Relaxed structures: P212121 KAs(001) on Fd-3m Si(111)

3 cells of KAs(001) on 10 of Si(111), with [010] along [1-21]; the film is strained by +0.3% and +0.0% in the plane and +0.1% along its normal. The learned potential PET-MAD placed the film on the substrate, for up to three pairs of terminations. DFT then relaxed up to 6 Å on each side of the interface, with the rest of the substrate held and the rest of the film rigid, and the same atoms of each slab alone.

The interface (48 As, 10 H, 48 K and 160 Si atoms), relaxed in r2SCAN+rVV10:
266
Lattice="0 6.6516 0 -19.2015 0 0 0 0 64" pbc="T T F"
H -19.19 0.006 7.728
H -15.35 0.006 7.728
H -11.509 0.006 7.728
H -7.669 0.006 7.728
H -3.829 0.006 7.728
H -17.27 3.332 7.728
H -13.429 3.332 7.728
H -9.589 3.332 7.728
H -5.749 3.332 7.728
H -1.909 3.332 7.728
Si -19.193 0.004 9.222
Si -15.352 0.004 9.222
Si -11.512 0.004 9.222
Si -7.672 0.004 9.222
Si -3.832 0.004 9.222
Si -17.273 3.33 9.222
Si -13.432 3.33 9.222
Si -9.592 3.33 9.222
Si -5.752 3.33 9.222
Si -1.911 3.33 9.222
Si -17.274 1.111 9.978
Si -13.433 1.111 9.978
Si -9.593 1.111 9.978
Si -5.753 1.111 9.978
Si -1.913 1.111 9.978
Si -19.194 4.437 9.978
Si -15.354 4.437 9.978
Si -11.513 4.437 9.978
Si -7.673 4.437 9.978
Si -3.833 4.437 9.978
Si -17.272 1.112 12.327
Si -13.432 1.112 12.327
Si -9.591 1.112 12.327
Si -5.751 1.112 12.327
Si -1.911 1.112 12.327
Si -19.192 4.438 12.327
Si -15.352 4.438 12.327
Si -11.512 4.438 12.327
Si -7.671 4.438 12.327
Si -3.831 4.438 12.327
Si -19.192 2.22 13.106
Si -15.352 2.22 13.106
Si -11.511 2.22 13.106
Si -7.671 2.22 13.106
Si -3.831 2.22 13.106
Si -17.272 5.546 13.106
Si -13.431 5.546 13.106
Si -9.591 5.546 13.106
Si -5.751 5.546 13.106
Si -1.911 5.546 13.106
Si -15.361 2.217 15.453
Si -11.521 2.217 15.453
Si -7.681 2.217 15.453
Si -3.84 2.217 15.453
Si 0 2.217 15.453
Si -17.281 5.543 15.453
Si -13.441 5.543 15.453
Si -9.601 5.543 15.453
Si -5.76 5.543 15.453
Si -1.92 5.543 15.453
Si -15.361 0 16.237
Si -11.521 0 16.237
Si -7.681 0 16.237
Si -3.84 0 16.237
Si 0 0 16.237
Si -17.281 3.326 16.237
Si -13.441 3.326 16.237
Si -9.601 3.326 16.237
Si -5.76 3.326 16.237
Si -1.92 3.326 16.237
Si -15.361 0 18.589
Si -11.521 0 18.589
Si -7.681 0 18.589
Si -3.84 0 18.589
Si 0 0 18.589
Si -17.281 3.326 18.589
Si -13.441 3.326 18.589
Si -9.601 3.326 18.589
Si -5.76 3.326 18.589
Si -1.92 3.326 18.589
Si -17.281 1.109 19.373
Si -13.441 1.109 19.373
Si -9.601 1.109 19.373
Si -5.76 1.109 19.373
Si -1.92 1.109 19.373
Si -15.361 4.434 19.373
Si -11.521 4.434 19.373
Si -7.681 4.434 19.373
Si -3.84 4.434 19.373
Si 0 4.434 19.373
Si -17.281 1.109 21.724
Si -13.441 1.109 21.724
Si -9.601 1.109 21.724
Si -5.76 1.109 21.724
Si -1.92 1.109 21.724
Si -15.361 4.434 21.724
Si -11.521 4.434 21.724
Si -7.681 4.434 21.724
Si -3.84 4.434 21.724
Si 0 4.434 21.724
Si -15.361 2.217 22.508
Si -11.521 2.217 22.508
Si -7.681 2.217 22.508
Si -3.84 2.217 22.508
Si 0 2.217 22.508
Si -17.281 5.543 22.508
Si -13.441 5.543 22.508
Si -9.601 5.543 22.508
Si -5.76 5.543 22.508
Si -1.92 5.543 22.508
Si -15.361 2.217 24.86
Si -11.521 2.217 24.86
Si -7.681 2.217 24.86
Si -3.84 2.217 24.86
Si 0 2.217 24.86
Si -17.281 5.543 24.86
Si -13.441 5.543 24.86
Si -9.601 5.543 24.86
Si -5.76 5.543 24.86
Si -1.92 5.543 24.86
Si -15.361 0 25.644
Si -11.521 0 25.644
Si -7.681 0 25.644
Si -3.84 0 25.644
Si 0 0 25.644
Si -17.281 3.326 25.644
Si -13.441 3.326 25.644
Si -9.601 3.326 25.644
Si -5.76 3.326 25.644
Si -1.92 3.326 25.644
Si -15.359 0.02 28.001
Si -11.544 0.014 27.989
Si -7.674 0.019 28.002
Si -3.868 0.011 28
Si -0.012 0.014 27.987
Si -17.253 3.347 28.003
Si -13.451 3.32 28.015
Si -5.763 3.319 28.017
Si -1.962 3.344 28.007
Si -9.604 3.361 28.02
Si -9.617 1.115 28.734
Si -0.005 4.432 28.712
Si -17.29 1.115 28.761
Si -13.446 1.108 28.819
Si -5.766 1.112 28.838
Si -1.942 1.108 28.761
Si -15.343 4.479 28.836
Si -11.546 4.461 28.793
Si -7.666 4.463 28.803
Si -3.875 4.472 28.85
Si -17.316 1.277 31.122
Si -9.646 1.288 31.09
Si -1.937 1.296 31.125
Si -0.025 4.329 31.093
Si -13.453 1.229 31.175
Si -5.778 1.221 31.199
Si -11.578 4.435 31.19
Si -7.658 4.418 31.201
Si -1.931 5.632 31.234
Si -15.308 4.454 31.261
Si -3.938 4.453 31.279
Si -17.322 5.616 31.291
Si -9.622 5.632 31.374
Si -7.715 2.224 32.05
Si -15.38 2.255 32.042
Si -11.56 2.285 32.087
Si -3.863 2.268 32.124
Si -13.38 5.687 32.081
Si -5.856 5.684 32.108
Si -0.013 2.21 32.154
K -2.84 6.542 34.043
K -16.209 6.573 34.042
K -9.767 0.538 34.139
As -12.711 6.116 34.587
As -5.893 6.165 34.669
K -1.447 3.1 35.009
K -14.22 3.16 34.976
K -7.708 3.431 35.019
As -19.077 5.946 35.137
As -11.018 4.357 35.374
As -4.563 4.292 35.613
As -17.47 4.238 35.878
As -7.774 0.161 36.403
As -14.283 0.049 36.471
As -1.455 0.099 36.826
K -4.649 1.394 37.078
K -11.252 1.468 37.087
K -17.507 1.251 37.213
As -9.493 5.224 37.167
As -15.716 4.965 37.492
As -3.142 5.045 37.492
K -12.561 4.863 38.541
K -6.241 4.89 38.566
K -19.007 4.804 38.656
K -14.802 1.644 39.445
K -8.401 1.644 39.445
K -2.001 1.644 39.445
As -18.02 1.803 40.609
As -11.62 1.803 40.609
As -5.219 1.803 40.609
K -16.31 4.674 40.959
K -9.91 4.674 40.959
K -3.509 4.674 40.959
As -13.147 3.526 41.546
As -6.746 3.526 41.546
As -0.346 3.526 41.546
As -16.335 1.05 42.301
As -9.935 1.05 42.301
As -3.534 1.05 42.301
K -13.11 6.559 42.883
K -6.71 6.559 42.883
K -0.309 6.559 42.883
As -14.829 2.779 43.243
As -8.428 2.779 43.243
As -2.027 2.779 43.243
K -18.009 2.935 44.403
K -11.608 2.935 44.403
K -5.208 2.935 44.403
K -15.84 6.266 45.228
K -9.44 6.266 45.228
K -3.039 6.266 45.228
As -19.025 6.096 46.388
As -12.624 6.096 46.388
As -6.224 6.096 46.388
K -14.337 3.237 46.745
K -7.936 3.237 46.745
K -1.536 3.237 46.745
As -17.505 4.378 47.327
As -11.105 4.378 47.327
As -4.704 4.378 47.327
As -14.295 0.21 48.084
As -7.894 0.21 48.084
As -1.494 0.21 48.084
K -17.531 1.35 48.67
K -11.13 1.35 48.67
K -4.73 1.35 48.67
As -15.82 5.141 49.021
As -9.419 5.141 49.021
As -3.019 5.141 49.021
K -19.037 4.969 50.185
K -12.636 4.969 50.185
K -6.236 4.969 50.185
K -14.83 1.595 51.034
K -8.429 1.595 51.034
K -2.029 1.595 51.034
As -18.008 1.772 52.185
As -11.607 1.772 52.185
As -5.207 1.772 52.185
K -16.329 4.653 52.552
K -9.929 4.653 52.552
K -3.529 4.653 52.552
As -13.16 3.503 53.067
As -6.759 3.503 53.067
As -0.359 3.503 53.067
As -16.393 1.022 53.935
As -9.993 1.022 53.935
As -3.592 1.022 53.935
K -13.293 6.542 54.379
K -6.893 6.542 54.379
K -0.492 6.542 54.379
As -14.781 2.754 54.784
As -8.38 2.754 54.784
As -1.98 2.754 54.784
K -17.916 3.064 55.868
K -11.515 3.064 55.868
K -5.115 3.064 55.868

The strained slab of P212121 KAs(001) alone (48 As and 48 K atoms), relaxed in r2SCAN+rVV10:
96
Lattice="0 6.6516 0 -19.2015 0 0 0 0 35.84" pbc="T T F"
K -16.019 6.635 6.902
K -9.623 6.641 6.903
K -3.218 6.634 6.899
As -19.143 6.294 7.938
As -12.743 6.293 7.941
As -6.343 6.296 7.939
K -14.226 3.432 8.365
K -7.823 3.434 8.365
K -1.426 3.436 8.366
As -17.538 4.559 8.792
As -11.135 4.559 8.792
As -4.737 4.564 8.793
As -14.364 0.397 9.657
As -7.964 0.4 9.656
As -1.561 0.401 9.654
K -17.59 1.547 10.203
K -11.193 1.546 10.205
K -4.79 1.551 10.198
As -15.915 5.308 10.538
As -9.513 5.31 10.538
As -3.114 5.314 10.538
K -19.09 5.139 11.703
K -12.688 5.136 11.703
K -6.285 5.152 11.71
K -14.879 1.853 12.548
K -8.479 1.853 12.548
K -2.078 1.853 12.548
As -18.097 2.012 13.712
As -11.697 2.012 13.712
As -5.296 2.012 13.712
K -16.387 4.882 14.063
K -9.987 4.882 14.063
K -3.587 4.882 14.063
As -13.224 3.734 14.649
As -6.823 3.734 14.649
As -0.423 3.734 14.649
As -16.413 1.258 15.404
As -10.012 1.258 15.404
As -3.612 1.258 15.404
K -13.188 0.116 15.986
K -6.787 0.116 15.986
K -0.387 0.116 15.986
As -14.906 2.988 16.346
As -8.505 2.988 16.346
As -2.105 2.988 16.346
K -18.086 3.144 17.506
K -11.686 3.144 17.506
K -5.285 3.144 17.506
K -15.918 6.475 18.331
K -9.517 6.475 18.331
K -3.117 6.475 18.331
As -19.102 6.305 19.492
As -12.702 6.305 19.492
As -6.301 6.305 19.492
K -14.414 3.445 19.848
K -8.014 3.445 19.848
K -1.613 3.445 19.848
As -17.582 4.586 20.43
As -11.182 4.586 20.43
As -4.781 4.586 20.43
As -14.372 0.419 21.187
As -7.972 0.419 21.187
As -1.571 0.419 21.187
K -17.608 1.559 21.773
K -11.208 1.559 21.773
K -4.807 1.559 21.773
As -15.897 5.35 22.124
As -9.496 5.35 22.124
As -3.096 5.35 22.124
K -19.114 5.177 23.288
K -12.713 5.177 23.288
K -6.313 5.177 23.288
K -14.907 1.804 24.137
K -8.506 1.804 24.137
K -2.106 1.804 24.137
As -18.085 1.98 25.288
As -11.684 1.98 25.288
As -5.284 1.98 25.288
K -16.407 4.862 25.656
K -10.006 4.862 25.656
K -3.606 4.862 25.656
As -13.237 3.711 26.17
As -6.836 3.711 26.17
As -0.436 3.711 26.17
As -16.47 1.23 27.038
As -10.07 1.23 27.038
As -3.669 1.23 27.038
K -13.37 0.099 27.482
K -6.97 0.099 27.482
K -0.569 0.099 27.482
As -14.858 2.963 27.887
As -8.458 2.963 27.887
As -2.057 2.963 27.887
K -17.993 3.272 28.971
K -11.593 3.272 28.971
K -5.192 3.272 28.971
